Relaxed crystal structures

NaWAsO6 (P312), relaxed in r2SCAN:
{"group": "P312", "cell": {"a": 5.027, "c": 5.103}, "sites": [["Na", "1a", 0, 0, 0], ["As", "1d", "1/3", "2/3", 0.5], ["W", "1f", "2/3", "1/3", 0.5], ["O", "6l", 0.3762, -0.0124, 0.2964]]}

NaIrAsO6 (P312), relaxed in r2SCAN:
{"group": "P312", "cell": {"a": 5, "c": 5.096}, "sites": [["Na", "1a", 0, 0, 0], ["As", "1d", "1/3", "2/3", 0.5], ["Ir", "1f", "2/3", "1/3", 0.5], ["O", "6l", 0.3644, -0.0125, 0.2985]]}

NaOsAsO6 (P312), relaxed in r2SCAN:
{"group": "P312", "cell": {"a": 5.025, "c": 5.099}, "sites": [["Na", "1a", 0, 0, 0], ["As", "1d", "1/3", "2/3", 0.5], ["Os", "1f", "2/3", "1/3", 0.5], ["O", "6l", 0.3763, -0.0102, 0.2962]]}

NaPa(AsO4)2 (I-4), relaxed in r2SCAN:
{"group": "I-4", "cell": {"a": 5.023, "c": 11.086}, "sites": [["Na", "2b", 0, 0, 0.5], ["Pa", "2d", 0, 0.5, 0.75], ["As", "2a", 0, 0, 0], ["As", "2c", 0, 0.5, 0.25], ["O", "8g", 0.2464, 0.1368, 0.085], ["O", "8g", 0.8436, 0.7504, 0.3243]]}

NaRuAsO6 (C2), relaxed in r2SCAN:
{"group": "C2", "cell": {"a": 4.855, "b": 8.898, "c": 5.123, "beta": 91.65}, "sites": [["Na", "2a", 0, 0, 0], ["Ru", "2b", 0, 0.3335, 0.5], ["As", "2b", 0, 0.6555, 0.5], ["O", "4c", 0.1288, 0.4969, 0.303], ["O", "4c", 0.1892, 0.7904, 0.2909], ["O", "4c", 0.1964, 0.179, 0.2964]]}

NaOsAsO6 (P312), no spin, relaxed in r2SCAN:
{"group": "P312", "cell": {"a": 5.042, "c": 5.117}, "sites": [["Na", "1a", 0, 0, 0], ["Os", "1d", "1/3", "2/3", 0.5], ["As", "1f", "2/3", "1/3", 0.5], ["O", "6l", 0.3963, 0.008, 0.7065]]}

NaUAsO6 (P312), relaxed in r2SCAN:
{"group": "P312", "cell": {"a": 5.278, "c": 5.029}, "sites": [["Na", "1a", 0, 0, 0], ["As", "1d", "1/3", "2/3", 0.5], ["U", "1f", "2/3", "1/3", 0.5], ["O", "6l", 0.3507, -0.0359, 0.2945]]}

NaPa(AsO4)2 (I-4m2), relaxed in r2SCAN:
{"group": "I-4m2", "cell": {"a": 7.061, "c": 6.266}, "sites": [["Na", "2a", 0, 0, 0], ["Pa", "2c", 0, 0.5, 0.25], ["As", "2b", 0, 0, 0.5], ["As", "2d", 0, 0.5, 0.75], ["O", "8i", 0, 0.191, 0.3385], ["O", "8i", 0.1785, 0.5, 0.57]]}

NaPa(AsO4)2 (C2/m), relaxed in r2SCAN:
{"group": "C2/m", "cell": {"a": 8.773, "b": 5.783, "c": 7.386, "beta": 87.99}, "sites": [["Na", "2c", 0, 0, 0.5], ["Pa", "2a", 0, 0, 0], ["As", "4i", 0.35, 0, 0.2531], ["O", "4i", 0.2333, 0, 0.0696], ["O", "4i", 0.2606, 0, 0.4486], ["O", "8j", 0.4627, 0.2386, 0.2129]]}
